Relaxed point defects in Zn2GeSiP4 (I-4)

Each is one defect in a periodic cell, named by the atoms that it adds and removes. Nearby atoms may have rearranged, and its site needn't be the most stable one. Unless it was free, the lattice is the bulk crystal's, which may come from another functional.

One interstitial Si atom (Ge6P24Si7Zn12, charge +4), relaxed in r2SCAN+rVV10:
49
Lattice="2.6983 -8.0949 -5.2826 2.6983 8.0949 -5.2826 8.0949 -2.6983 5.2826" pbc="T T T"
Zn 5.399 -2.692 -7.96
Si 7.881 -0.026 -7.943
Zn 5.347 2.683 -7.94
P 4.083 -4.047 -6.576
P 6.699 -1.318 -6.602
P 4.003 1.316 -6.631
Ge 5.358 5.265 -5.422
Ge 5.432 -5.385 -5.272
Zn 8.061 -2.676 -5.284
Ge 5.355 0.018 -5.281
Zn 2.709 2.725 -5.293
Zn 2.741 -2.686 -5.243
Zn 8.034 2.821 -5.211
Zn 2.727 7.927 -5.228
Ge 10.771 -0.01 -5.09
P 4.022 -6.748 -4.006
P 6.714 1.366 -3.966
P 6.705 -4.007 -3.923
P 12.026 -4.033 -3.913
P 4.114 -1.368 -3.908
P 9.44 -1.421 -3.886
P 4.113 4.026 -3.938
Si 8.091 -8.12 -2.8
Si 5.416 -2.679 -2.659
Si 5.414 2.685 -2.691
Zn 8.052 5.239 -2.672
Zn 8.16 -5.211 -2.613
Si 10.781 -2.681 -2.608
Zn 2.74 -0.002 -2.628
Zn 8.066 0.014 -2.636
Si 10.779 2.69 -2.629
P 9.444 -9.286 -1.392
P 6.743 -6.929 -1.444
P 4.11 -4.033 -1.439
P 1.334 -1.406 -1.387
P 4.097 1.429 -1.354
P 9.464 1.387 -1.361
P 9.537 -3.97 -1.27
P 6.747 -1.432 -1.335
P 6.64 4.002 -1.347
Zn 5.408 -0.007 -0.146
Ge 8.119 2.775 -0.117
Ge 8.149 -2.659 0.027
P 6.851 -4.07 1.326
P 9.399 -6.66 1.364
P 3.881 -1.32 1.372
P 9.467 -1.302 1.368
P 6.89 1.338 1.435
Si 8.285 0.036 2.677

One interstitial Si atom (Ge6P24Si7Zn12, charge +2), relaxed in r2SCAN+rVV10:
49
Lattice="2.6983 -8.0949 -5.2826 2.6983 8.0949 -5.2826 8.0949 -2.6983 5.2826" pbc="T T T"
Zn 5.401 -2.698 -7.949
Si 7.96 0.006 -7.949
Zn 5.384 2.689 -7.905
P 4.049 -4.089 -6.628
P 6.743 -1.304 -6.626
P 4.014 1.291 -6.633
Ge 5.405 -5.402 -5.29
Zn 2.72 -2.714 -5.284
Zn 8.084 -2.681 -5.295
Ge 5.38 0.004 -5.277
Zn 2.721 2.717 -5.315
Ge 5.364 5.349 -5.344
Zn 8.04 2.76 -5.22
Zn 2.719 8.014 -5.235
Ge 10.776 -0.005 -5.094
P 4.049 -6.754 -3.96
P 6.679 -3.995 -3.957
P 12.067 -4.011 -3.918
P 4.098 -1.39 -3.938
P 9.446 -1.417 -3.871
P 6.691 1.378 -3.931
P 4.098 4.017 -3.95
Si 8.091 -8.077 -2.67
Si 5.391 -2.697 -2.665
Zn 2.717 -0.015 -2.658
Si 5.394 2.704 -2.673
Zn 8.112 5.288 -2.652
Zn 8.083 -5.258 -2.627
Si 10.788 -2.704 -2.618
Zn 8.076 0.021 -2.628
P 4.091 -4.001 -1.371
P 1.322 -1.388 -1.365
P 6.733 -1.432 -1.376
P 4.07 1.428 -1.389
P 9.484 1.403 -1.37
P 6.683 4.003 -1.354
P 9.503 -9.357 -1.342
P 6.664 -6.825 -1.332
P 9.503 -3.996 -1.311
Zn 5.405 0.003 -0.167
Ge 8.132 2.75 -0.064
Ge 8.116 -2.685 0.003
P 6.834 -4.089 1.33
P 3.977 -1.278 1.345
P 9.453 -1.319 1.326
P 9.43 -6.678 1.389
P 6.827 1.304 1.355
Si 8.103 -5.396 2.644
Si 8.225 -0.008 2.616

One interstitial Si atom (Ge6P24Si7Zn12, charge +3, atomic moments summing to 0.5 μB), relaxed in r2SCAN+rVV10:
49
Lattice="2.6983 -8.0949 -5.2826 2.6983 8.0949 -5.2826 8.0949 -2.6983 5.2826" pbc="T T T"
Zn 5.399 -2.693 -7.953
Si 7.92 -0.009 -7.945
Zn 5.365 2.688 -7.916
P 4.059 -4.061 -6.601
P 6.72 -1.309 -6.614
P 4.007 1.304 -6.628
Ge 5.358 5.31 -5.381
Ge 5.412 -5.394 -5.286
Zn 2.726 -2.692 -5.258
Zn 8.069 -2.678 -5.287
Ge 5.368 0.011 -5.276
Zn 2.713 2.721 -5.299
Zn 8.048 2.779 -5.227
Zn 2.72 7.976 -5.241
Ge 10.775 -0.007 -5.095
P 4.033 -6.75 -3.981
P 6.692 -4.009 -3.942
P 12.05 -4.018 -3.918
P 4.113 -1.382 -3.92
P 9.443 -1.418 -3.88
P 6.704 1.376 -3.95
P 4.105 4.022 -3.942
Si 8.087 -8.095 -2.734
Si 5.408 -2.694 -2.661
Si 5.405 2.695 -2.681
Zn 8.078 5.265 -2.671
Zn 8.125 -5.246 -2.623
Si 10.785 -2.691 -2.614
Zn 2.736 -0.011 -2.641
Zn 8.071 0.02 -2.633
Si 10.788 2.695 -2.634
P 9.47 -9.325 -1.371
P 6.7 -6.873 -1.379
P 4.101 -4.015 -1.398
P 1.328 -1.396 -1.378
P 6.741 -1.432 -1.357
P 4.086 1.429 -1.368
P 9.472 1.396 -1.361
P 6.661 4.006 -1.351
P 9.518 -3.984 -1.296
Zn 5.411 -0.002 -0.155
Ge 8.124 2.768 -0.089
Ge 8.132 -2.675 0.013
P 6.84 -4.081 1.326
P 9.461 -1.317 1.349
P 9.414 -6.671 1.38
P 3.928 -1.291 1.355
P 6.864 1.309 1.389
Si 8.258 0.01 2.648

One interstitial Si atom (Ge6P24Si7Zn12, charge +1, atomic moments summing to 0.5 μB), relaxed in r2SCAN+rVV10:
49
Lattice="2.6983 -8.0949 -5.2826 2.6983 8.0949 -5.2826 8.0949 -2.6983 5.2826" pbc="T T T"
Zn 5.401 -2.704 -7.965
Si 7.975 0.004 -7.931
Zn 5.394 2.682 -7.916
P 4.072 -4.1 -6.638
P 6.726 -1.306 -6.628
P 4.012 1.289 -6.639
Ge 5.415 -5.406 -5.281
Zn 2.739 -2.727 -5.299
Zn 8.087 -2.679 -5.312
Ge 5.371 0 -5.272
Zn 8.035 2.77 -5.228
Zn 2.725 8.005 -5.241
Ge 10.779 -0.008 -5.102
P 4.062 -6.766 -3.96
P 6.687 -3.984 -3.952
P 4.094 4.01 -3.968
P 12.066 -4.015 -3.934
P 4.088 -1.388 -3.927
P 9.448 -1.421 -3.874
P 6.683 1.385 -3.934
Si 5.388 -2.698 -2.658
Zn 2.703 -0.001 -2.653
Si 5.384 2.716 -2.676
Zn 8.113 5.29 -2.652
Si 8.096 -8.087 -2.632
Zn 8.079 -5.264 -2.618
Si 10.793 -2.715 -2.627
Zn 8.079 0.027 -2.631
P 4.084 -4.005 -1.378
P 1.308 -1.395 -1.388
P 6.727 -1.417 -1.372
P 4.079 1.421 -1.38
P 9.501 1.42 -1.4
P 6.686 4.008 -1.37
P 9.516 -9.375 -1.324
P 6.649 -6.819 -1.316
P 9.506 -3.995 -1.307
Ge 2.676 -2.712 -0.059
Zn 5.404 0.004 -0.122
Ge 8.12 2.721 -0.073
Ge 8.113 -2.677 0.002
Zn 10.802 0.021 -0.049
P 6.827 -4.082 1.323
P 9.443 -1.304 1.324
P 9.443 -6.684 1.371
P 3.995 -1.266 1.39
P 6.803 1.294 1.405
Si 8.109 -5.394 2.61
Si 8.204 -0.008 2.633

One interstitial Ge atom (Ge7P24Si6Zn12, charge +4), loosely relaxed in r2SCAN+rVV10:
49
Lattice="2.6983 -8.0949 -5.2826 2.6983 8.0949 -5.2826 8.0949 -2.6983 5.2826" pbc="T T T"
Zn 5.409 -2.687 -7.96
Si 7.867 -0.032 -7.946
Zn 5.34 2.68 -7.946
P 4.098 -4.029 -6.567
P 6.699 -1.322 -6.59
P 4.004 1.315 -6.627
Ge 5.34 5.24 -5.441
Ge 5.429 -5.377 -5.26
Zn 8.068 -2.676 -5.272
Ge 5.354 0.018 -5.275
Zn 2.703 2.719 -5.29
Zn 2.745 -2.678 -5.24
Zn 8.036 2.818 -5.214
Zn 2.729 7.922 -5.24
Ge 10.779 -0.018 -5.094
P 4.012 -6.752 -4.011
P 6.719 1.365 -3.965
P 6.702 -4.001 -3.912
P 12.037 -4.035 -3.912
P 4.109 -1.358 -3.897
P 9.448 -1.42 -3.878
P 4.105 4.016 -3.938
Ge 8.1 -8.147 -2.836
Si 5.407 -2.676 -2.652
Si 5.419 2.689 -2.69
Zn 8.022 5.228 -2.689
Zn 8.164 -5.203 -2.611
Si 10.785 -2.684 -2.606
Zn 2.729 0.005 -2.618
Zn 8.067 0.01 -2.634
Si 10.781 2.691 -2.643
P 6.712 -6.921 -1.42
P 4.108 -4.049 -1.445
P 1.33 -1.419 -1.392
P 4.087 1.447 -1.357
P 9.478 1.384 -1.375
P 9.499 -9.314 -1.346
P 9.537 -3.963 -1.263
P 6.745 -1.429 -1.33
P 6.642 3.999 -1.337
Zn 5.393 0.003 -0.172
Ge 8.145 2.772 -0.131
Ge 8.148 -2.653 0.035
P 6.846 -4.066 1.322
P 3.82 -1.36 1.332
P 9.401 -6.657 1.355
P 9.459 -1.295 1.377
P 6.941 1.403 1.431
Si 8.296 0.057 2.692

One interstitial Ge atom (Ge7P24Si6Zn12, charge +2), relaxed in r2SCAN+rVV10:
49
Lattice="2.6983 -8.0949 -5.2826 2.6983 8.0949 -5.2826 8.0949 -2.6983 5.2826" pbc="T T T"
Zn 5.446 -2.502 -7.693
P 4.141 1.174 -6.758
P 3.949 -4.152 -6.584
P 6.892 -1.233 -6.542
Zn 2.824 2.455 -5.504
Ge 5.405 -5.424 -5.273
Ge 10.752 -0.013 -5.281
Zn 8.106 -2.729 -5.227
Ge 5.432 -0.007 -5.242
P 4.091 -6.799 -3.96
P 12.042 -4.026 -3.976
P 4.092 -1.387 -3.952
P 4.125 3.978 -3.986
P 6.671 -4.018 -3.931
P 9.488 -1.396 -3.91
P 6.698 1.408 -3.92
Si 5.411 -8.074 -2.669
Zn 2.726 -5.373 -2.707
Si 5.37 -2.707 -2.658
Si 10.766 -2.734 -2.656
Zn 2.704 -0.018 -2.657
Zn 8.063 -5.389 -2.638
Zn 8.058 -0.037 -2.643
Si 5.36 2.652 -2.641
P 6.707 -6.801 -1.358
P 4.058 -4.002 -1.37
P 9.461 -4.006 -1.361
P 1.282 -1.397 -1.395
P 6.678 -1.416 -1.362
P 4.055 1.382 -1.357
P 9.454 1.401 -1.391
P 6.624 4.049 -1.434
P 9.396 -9.457 -1.322
Ge 2.681 -2.664 -0.074
Ge 7.949 2.748 -0.101
Zn 5.376 -5.398 -0.03
Zn 10.756 -5.372 0.016
Ge 8.048 -2.729 -0.046
Zn 5.365 -0.031 -0.019
Zn 10.792 5.376 -0.012
P 9.374 -6.728 1.324
P 6.773 -4.099 1.327
P 3.957 -1.325 1.327
P 6.728 1.308 1.338
Ge 9.745 1.32 1.293
P 9.346 -1.36 1.35
Si 8.092 -5.403 2.589
Zn 5.371 -2.705 2.576
Si 7.972 -0.069 2.681

One interstitial Ge atom (Ge7P24Si6Zn12, charge +3, atomic moments summing to 0.6 μB), relaxed in r2SCAN+rVV10:
49
Lattice="2.6983 -8.0949 -5.2826 2.6983 8.0949 -5.2826 8.0949 -2.6983 5.2826" pbc="T T T"
Zn 5.401 -2.693 -7.951
Si 7.913 -0.02 -7.938
Zn 5.361 2.688 -7.92
P 4.071 -4.058 -6.592
P 6.718 -1.32 -6.602
P 4.007 1.303 -6.628
Ge 5.326 5.286 -5.4
Ge 5.418 -5.389 -5.273
Zn 2.728 -2.691 -5.259
Zn 8.077 -2.684 -5.277
Ge 5.365 0.009 -5.275
Zn 8.033 2.787 -5.214
Zn 2.741 7.979 -5.233
Ge 10.777 -0.011 -5.099
P 4.039 -6.748 -3.973
P 6.695 -4.007 -3.93
P 12.065 -4.009 -3.916
P 4.111 -1.381 -3.916
P 9.449 -1.418 -3.877
P 6.7 1.37 -3.944
P 4.088 4.009 -3.94
Ge 8.089 -8.095 -2.774
Si 5.402 -2.695 -2.654
Si 5.404 2.696 -2.681
Zn 8.069 5.273 -2.674
Zn 8.132 -5.247 -2.62
Si 10.787 -2.691 -2.613
Zn 2.734 -0.011 -2.637
Zn 8.071 0.015 -2.632
Si 10.787 2.694 -2.647
P 4.093 -4.021 -1.4
P 1.319 -1.401 -1.387
P 6.74 -1.434 -1.353
P 4.08 1.437 -1.368
P 9.478 1.396 -1.374
P 6.665 4.008 -1.353
P 9.517 -9.345 -1.326
P 6.659 -6.853 -1.334
P 9.52 -3.981 -1.292
Zn 5.404 0.002 -0.17
Ge 8.156 2.788 -0.108
Ge 8.132 -2.674 0.016
Zn 10.797 0.014 -0.019
P 6.836 -4.076 1.324
P 3.865 -1.343 1.314
P 9.414 -6.67 1.371
P 9.459 -1.319 1.352
P 6.926 1.366 1.356
Si 8.27 0.024 2.651

One interstitial Ge atom (Ge7P24Si6Zn12, charge +1, atomic moments summing to 0.4 μB), loosely relaxed in r2SCAN+rVV10:
49
Lattice="2.6983 -8.0949 -5.2826 2.6983 8.0949 -5.2826 8.0949 -2.6983 5.2826" pbc="T T T"
Zn 5.322 -2.375 -7.648
P 4.149 1.184 -6.786
P 3.935 -4.145 -6.56
P 6.892 -1.234 -6.531
Ge 5.407 -5.421 -5.277
Ge 10.749 -0.015 -5.296
Zn 8.065 2.678 -5.326
Zn 8.119 -2.739 -5.239
Ge 5.419 0.005 -5.241
P 4.088 -6.798 -3.968
P 12.038 -3.974 -3.958
P 4.157 3.941 -3.984
P 6.67 -4.01 -3.935
P 4.086 -1.375 -3.943
P 9.458 -1.364 -3.914
P 6.694 1.402 -3.915
Si 5.404 -8.08 -2.677
Zn 2.732 -5.36 -2.721
Zn 8.075 -5.39 -2.654
Si 5.374 -2.7 -2.657
Si 10.745 -2.698 -2.681
Zn 2.681 0.007 -2.674
Zn 8.043 5.364 -2.686
Zn 8.048 -0.02 -2.632
Si 5.375 2.649 -2.632
P 6.706 -6.799 -1.377
P 4.06 -3.995 -1.374
P 9.469 -4.002 -1.38
P 1.272 -1.397 -1.404
P 6.685 -1.427 -1.353
P 4.053 1.38 -1.367
P 9.474 1.386 -1.387
P 6.659 3.992 -1.38
P 9.399 -9.449 -1.348
Zn 10.84 -0.273 -0.32
Ge 2.669 -2.665 -0.07
Zn 10.744 -5.357 0.026
Ge 8.043 -2.763 -0.029
Zn 5.369 -0.026 -0.02
Ge 8.035 2.696 -0.033
P 9.362 -6.723 1.32
P 6.741 -4.127 1.328
P 3.962 -1.326 1.324
P 9.361 -1.339 1.299
P 6.743 1.299 1.344
Ge 9.928 1.237 1.42
Si 8.069 -5.413 2.59
Si 7.998 -0.065 2.655
Zn 8.079 -2.71 5.253

P in place of one Zn atom (Ge6P25Si6Zn11, charge +3), relaxed in r2SCAN+rVV10:
48
Lattice="2.6983 -8.0949 -5.2826 2.6983 8.0949 -5.2826 8.0949 -2.6983 5.2826" pbc="T T T"
Zn 5.462 -2.701 -7.918
Si 8.078 -0.076 -7.897
Zn 5.322 2.721 -7.92
P 4 -4.066 -6.656
P 6.76 -1.315 -6.586
P 4.025 1.302 -6.616
Ge 5.405 -5.367 -5.371
P 2.702 -8.092 -5.282
Zn 8.063 -2.757 -5.26
Ge 5.376 -0.001 -5.253
Zn 2.72 2.715 -5.288
Zn 8.068 2.688 -5.298
Ge 10.734 0.011 -5.205
Ge 5.425 5.388 -5.209
P 4.035 -6.803 -3.981
P 12.154 -3.977 -3.977
P 6.637 -4.059 -3.902
P 4.063 -1.393 -3.922
P 9.453 -1.408 -3.923
P 6.695 1.379 -3.938
P 4.105 4.004 -3.924
Zn 2.721 0.06 -2.657
Si 5.412 2.685 -2.654
Si 10.709 2.715 -2.672
Zn 8.1 -5.397 -2.65
Si 5.37 -2.692 -2.643
Si 10.8 -2.631 -2.635
Zn 8.059 -0.006 -2.639
Zn 8.103 5.329 -2.644
P 6.712 -6.81 -1.384
P 4.042 -3.983 -1.373
P 9.501 -3.999 -1.4
P 6.695 -1.407 -1.354
P 9.488 1.377 -1.371
P 9.518 -9.439 -1.298
P 1.283 -1.334 -1.312
P 4.104 1.398 -1.348
P 6.702 3.985 -1.341
Ge 8.115 -2.686 -0.051
Ge 8.102 2.663 -0.069
Zn 10.778 -5.373 -0.016
Zn 5.429 0.018 0.006
P 6.795 -4.065 1.288
P 9.418 -1.32 1.312
P 9.382 -6.664 1.35
P 4.037 -1.297 1.382
P 6.831 1.322 1.38
Si 8.177 -0.009 2.607

Zn in place of one P atom (Ge6P23Si6Zn13, charge +1), relaxed in r2SCAN+rVV10:
48
Lattice="2.6983 -8.0949 -5.2826 2.6983 8.0949 -5.2826 8.0949 -2.6983 5.2826" pbc="T T T"
Zn 5.464 -2.653 -7.976
Si 8.054 -0.142 -7.735
Zn 5.183 2.868 -7.721
P 3.995 -3.981 -6.772
P 4.052 1.211 -6.62
P 6.789 -1.445 -6.483
Ge 5.27 -5.319 -5.424
Zn 2.742 2.694 -5.288
Zn 8.124 2.67 -5.271
Zn 8.134 -2.815 -5.175
Ge 5.434 -0.05 -5.227
Ge 10.787 -0.005 -5.243
Zn 4.235 -6.802 -3.901
P 6.627 -4.093 -3.929
P 12.116 -3.986 -3.937
P 4.073 -1.393 -3.926
P 9.503 -1.397 -3.902
P 6.715 1.384 -3.918
P 4.132 4.014 -3.948
Zn 8.062 -5.451 -2.658
Si 5.397 -2.707 -2.674
Zn 2.724 0.049 -2.66
Si 10.784 -2.715 -2.647
Zn 8.101 0.002 -2.619
Si 5.421 2.71 -2.644
P 9.487 -9.29 -1.39
P 9.435 -3.998 -1.387
P 1.369 -1.382 -1.357
P 6.679 -1.395 -1.358
P 9.531 1.401 -1.366
P 4.064 1.462 -1.371
P 6.75 4.007 -1.353
P 6.716 -6.852 -1.323
P 4.119 -4 -1.34
Zn 10.581 5.281 -0.236
Zn 10.798 -5.36 -0.062
Ge 2.727 -2.686 0.027
Ge 8.088 -2.673 -0.029
Zn 5.357 0.035 -0.029
Ge 8.132 2.693 -0.033
P 9.416 -6.678 1.308
P 6.813 -4.064 1.336
P 9.397 -1.299 1.322
P 6.794 1.336 1.29
P 3.988 -1.273 1.377
Si 8.114 -5.366 2.632
Zn 5.42 -2.681 2.634
Si 8.108 0.062 2.566

Zn in place of one P atom (Ge6P23Si6Zn13, charge -1), relaxed in r2SCAN+rVV10:
48
Lattice="2.6983 -8.0949 -5.2826 2.6983 8.0949 -5.2826 8.0949 -2.6983 5.2826" pbc="T T T"
Zn 5.429 -2.649 -7.966
Zn 5.203 2.677 -7.89
Si 8.093 -0.001 -7.807
P 4.051 -4.052 -6.707
P 6.82 -1.371 -6.564
P 3.988 1.222 -6.577
Ge 5.377 -5.404 -5.313
Zn 2.743 -2.701 -5.318
Zn 13.329 -2.608 -5.283
Ge 5.435 -0.044 -5.263
Zn 2.698 2.703 -5.266
Zn 8.148 -2.724 -5.226
P 12.062 -4.016 -3.964
P 6.731 1.385 -3.952
P 4.123 4.019 -3.957
Zn 4.115 -6.831 -3.938
P 6.721 -4.019 -3.947
P 4.104 -1.394 -3.918
P 9.542 -1.379 -3.91
Si 5.416 -2.739 -2.677
Si 5.431 2.704 -2.68
Zn 8.067 -5.425 -2.638
Si 10.785 -2.736 -2.638
Zn 2.719 0.022 -2.622
Zn 8.107 -0.005 -2.636
P 9.439 -9.344 -1.426
P 4.088 -4.066 -1.415
P 9.463 -4.013 -1.35
P 6.694 -1.417 -1.358
P 9.491 1.416 -1.352
P 4.119 1.459 -1.396
P 6.731 4.009 -1.375
P 6.769 -6.854 -1.296
P 1.29 -1.334 -1.299
Ge 8.151 -8.081 0.038
Zn 5.436 -5.416 -0.026
Ge 2.699 -2.701 -0.036
Ge 8.098 -2.686 -0.01
Zn 5.36 0.003 -0.031
Ge 8.071 2.692 -0.007
P 6.793 -4.062 1.333
P 3.947 -1.287 1.317
P 6.769 1.301 1.322
P 9.409 -6.643 1.372
P 9.389 -1.303 1.355
Zn 5.371 -2.666 2.582
Si 8.098 0.043 2.621
Si 8.095 -5.345 2.656

Zn in place of one P atom (Ge6P23Si6Zn13, charge -2, atomic moments summing to 0.5 μB), relaxed in r2SCAN+rVV10:
48
Lattice="2.6983 -8.0949 -5.2826 2.6983 8.0949 -5.2826 8.0949 -2.6983 5.2826" pbc="T T T"
Zn 5.422 -2.658 -7.956
Si 8.087 -0.01 -7.879
Zn 5.287 2.689 -7.933
P 4.036 -4.055 -6.695
P 6.822 -1.359 -6.578
P 3.995 1.258 -6.594
Ge 5.331 -5.428 -5.278
Zn 2.727 -2.704 -5.298
Zn 13.401 -2.635 -5.291
Ge 5.43 -0.029 -5.284
Zn 2.702 2.704 -5.266
Zn 8.134 -2.721 -5.232
P 6.71 -4.017 -3.95
P 12.076 -4.008 -3.973
P 6.736 1.387 -3.959
P 4.127 4.025 -3.955
Zn 4.059 -6.811 -3.898
P 4.114 -1.39 -3.924
P 9.543 -1.38 -3.921
Si 5.414 -2.739 -2.667
Si 5.428 2.695 -2.679
Zn 8.054 -5.419 -2.628
Si 10.802 -2.721 -2.643
Zn 2.72 0.02 -2.624
Zn 8.114 -0.001 -2.64
P 9.45 -9.37 -1.411
P 4.065 -4.037 -1.401
P 9.472 -4.002 -1.354
P 6.695 -1.406 -1.357
P 4.108 1.464 -1.39
P 6.731 3.994 -1.366
P 6.741 -6.864 -1.315
P 1.29 -1.347 -1.321
P 9.489 1.424 -1.345
Ge 8.151 -8.074 0.023
Zn 5.427 -5.405 -0.049
Ge 2.717 -2.675 -0.026
Ge 8.097 -2.682 -0.011
Zn 5.341 -0.001 -0.023
Ge 8.066 2.688 0.016
P 6.799 -4.072 1.325
P 6.755 1.294 1.334
P 9.399 -6.653 1.387
P 3.984 -1.316 1.356
P 9.381 -1.297 1.359
Si 8.103 -5.357 2.643
Zn 5.39 -2.696 2.595
Si 8.083 0.034 2.634

Zn in place of one Si atom (Ge6P24Si5Zn13, charge -2), relaxed in r2SCAN+rVV10:
48
Lattice="2.6983 -8.0949 -5.2826 2.6983 8.0949 -5.2826 8.0949 -2.6983 5.2826" pbc="T T T"
Zn 5.397 -0.006 -10.552
Zn 5.44 -2.716 -7.955
Si 8.097 -0.032 -7.926
Zn 5.374 2.694 -7.896
P 4.033 -4.103 -6.627
P 6.8 -1.33 -6.633
P 4.013 1.273 -6.602
Ge 5.393 -5.455 -5.282
Zn 2.717 -2.689 -5.279
Zn 8.142 -2.711 -5.265
Ge 5.46 -0.004 -5.276
Zn 8.079 2.65 -5.303
Ge 5.331 5.395 -5.28
P 6.724 1.349 -3.967
P 4.065 4.028 -3.986
P 4.081 -6.789 -3.892
P 6.674 -4.014 -3.937
P 12.112 -4.016 -3.891
P 4.11 -1.367 -3.929
P 9.523 -1.38 -3.908
Zn 8.109 -5.396 -2.673
Zn 8.075 -0.002 -2.686
Si 10.765 2.698 -2.651
Si 5.382 -2.707 -2.644
Si 10.814 -2.698 -2.637
Zn 2.695 0.025 -2.619
Zn 5.396 2.697 -2.637
Zn 8.1 5.369 -2.591
P 9.502 -9.378 -1.355
P 6.734 -6.813 -1.382
P 9.477 -3.988 -1.354
P 1.29 -1.39 -1.387
P 6.703 -1.403 -1.358
P 9.44 1.41 -1.38
P 4.063 -3.982 -1.343
P 4.043 1.368 -1.308
P 6.749 4.015 -1.301
Ge 8.102 -8.096 -0.004
Ge 8.085 -2.687 -0.002
Zn 5.351 -0.011 0.011
Zn 10.783 0.046 -0.026
Ge 8.106 2.747 -0.003
P 6.784 -4.091 1.325
P 9.393 -1.295 1.337
P 6.818 1.312 1.327
P 9.39 -6.699 1.351
P 3.986 -1.353 1.366
Si 8.108 0.02 2.635

Zn in place of one Si atom (Ge6P24Si5Zn13, charge -1, atomic moments summing to 0.6 μB), relaxed in r2SCAN+rVV10:
48
Lattice="2.6983 -8.0949 -5.2826 2.6983 8.0949 -5.2826 8.0949 -2.6983 5.2826" pbc="T T T"
Zn 5.399 -0.005 -10.551
Zn 5.441 -2.735 -7.933
Si 8.095 -0.027 -7.919
Zn 5.373 2.695 -7.903
P 4.036 -4.11 -6.622
P 6.804 -1.336 -6.633
P 4.01 1.281 -6.612
Ge 5.394 -5.455 -5.264
Zn 2.715 -2.69 -5.278
Zn 8.136 -2.713 -5.261
Ge 5.444 -0.009 -5.285
Ge 5.35 5.401 -5.287
P 6.725 1.377 -4.005
P 4.076 4.011 -4.01
P 4.078 -6.792 -3.891
P 6.683 -4.018 -3.938
P 12.122 -4.017 -3.891
P 4.105 -1.364 -3.935
P 9.513 -1.379 -3.912
Zn 8.108 -5.397 -2.67
Si 5.385 -2.701 -2.656
Zn 8.058 0.012 -2.665
Si 10.77 2.701 -2.654
Si 10.808 -2.702 -2.628
Zn 2.692 0.018 -2.619
Zn 5.402 2.688 -2.59
Zn 8.107 5.379 -2.597
P 9.499 -9.381 -1.352
P 6.741 -6.814 -1.382
P 4.064 -3.977 -1.363
P 9.476 -3.994 -1.354
P 1.288 -1.388 -1.385
P 6.7 -1.402 -1.361
P 9.433 1.42 -1.38
P 4.032 1.364 -1.31
P 6.767 4.023 -1.306
Ge 8.102 -8.097 0.001
Zn 5.392 -5.42 -0.047
Ge 8.089 -2.69 0.001
Zn 5.355 -0.017 0.014
Zn 10.773 0.03 -0.027
Ge 8.104 2.743 0.021
P 9.391 -6.701 1.349
P 6.778 -4.085 1.322
P 9.394 -1.296 1.338
P 6.813 1.306 1.33
P 3.987 -1.347 1.367
Si 8.106 0.014 2.643

Zn in place of one Ge atom (Ge5P24Si6Zn13, charge -2), relaxed in r2SCAN+rVV10:
48
Lattice="2.6983 -8.0949 -5.2826 2.6983 8.0949 -5.2826 8.0949 -2.6983 5.2826" pbc="T T T"
Zn 5.391 -0.006 -10.546
Zn 5.441 -2.679 -7.927
Si 8.086 -0.057 -7.928
Zn 5.356 2.682 -7.904
P 6.783 -1.28 -6.654
P 4.023 -4.101 -6.642
P 4.001 1.276 -6.641
Ge 5.403 -5.403 -5.284
Zn 2.721 -2.685 -5.259
Zn 8.06 -2.666 -5.314
Zn 5.394 -0.006 -5.295
Ge 10.766 0.005 -5.273
Zn 2.729 2.668 -5.31
Ge 5.405 5.373 -5.28
Zn 8.08 2.658 -5.23
P 4.108 -6.786 -3.926
P 6.684 -4.003 -3.932
P 12.068 -3.996 -3.908
P 4.117 -1.398 -3.932
P 9.456 -1.378 -3.943
P 6.671 1.372 -3.923
P 4.11 3.99 -3.934
Si 5.34 -2.708 -2.656
Si 5.451 2.69 -2.661
Zn 8.086 -5.39 -2.635
Si 10.782 -2.638 -2.633
Zn 2.729 -0.045 -2.648
Zn 8.075 0.041 -2.647
Si 10.791 2.69 -2.634
Zn 8.09 5.392 -2.635
P 6.7 -6.814 -1.364
P 9.486 -3.988 -1.355
P 6.714 -1.431 -1.37
P 4.091 1.419 -1.368
P 9.475 -9.381 -1.343
P 4.089 -4.031 -1.33
P 1.312 -1.412 -1.334
P 9.485 1.403 -1.326
P 6.701 4.006 -1.322
Ge 8.098 -2.7 -0.001
Zn 5.412 -0.003 -0.038
Ge 8.101 2.717 0
P 9.382 -6.7 1.339
P 4.023 -1.311 1.322
P 6.8 1.314 1.344
P 6.808 -4.086 1.356
P 9.401 -1.317 1.36
Si 8.101 -0.002 2.637

Zn in place of one Ge atom (Ge5P24Si6Zn13, charge -1, atomic moments summing to 0.6 μB), relaxed in r2SCAN+rVV10:
48
Lattice="2.6983 -8.0949 -5.2826 2.6983 8.0949 -5.2826 8.0949 -2.6983 5.2826" pbc="T T T"
Zn 5.394 -0.001 -10.552
Zn 5.424 -2.695 -7.942
Si 8.09 -0.041 -7.935
Zn 5.368 2.687 -7.924
P 6.76 -1.28 -6.68
P 4.024 1.273 -6.667
P 4.021 -4.096 -6.645
Ge 5.403 -5.399 -5.29
Zn 2.718 -2.688 -5.258
Zn 8.047 -2.663 -5.299
Ge 10.772 0.005 -5.279
Zn 2.731 2.658 -5.295
Ge 5.409 5.377 -5.278
Zn 5.401 -0.007 -5.239
Zn 8.091 2.665 -5.232
P 4.109 -6.781 -3.938
P 6.68 -4 -3.934
P 12.078 -4 -3.923
P 4.11 -1.404 -3.931
P 9.457 -1.371 -3.947
P 6.68 1.396 -3.921
P 4.118 3.983 -3.943
Zn 8.084 -5.389 -2.638
Si 5.342 -2.709 -2.641
Si 10.779 -2.661 -2.64
Zn 2.726 -0.045 -2.641
Zn 8.072 0.033 -2.64
Si 5.443 2.695 -2.638
Si 10.795 2.691 -2.626
Zn 8.097 5.396 -2.637
P 6.701 -6.806 -1.365
P 9.48 -3.992 -1.356
P 6.714 -1.427 -1.367
P 4.09 1.413 -1.365
P 9.478 -9.384 -1.347
P 4.085 -4.037 -1.333
P 1.316 -1.411 -1.331
P 9.479 1.396 -1.333
P 6.708 4.02 -1.324
Ge 8.099 -2.701 0.005
Zn 5.407 -0.003 -0.031
Ge 8.092 2.712 0.015
P 9.379 -6.698 1.335
P 4.024 -1.315 1.325
P 6.794 1.309 1.347
P 6.809 -4.087 1.356
P 9.404 -1.322 1.359
Si 8.101 -0.001 2.639
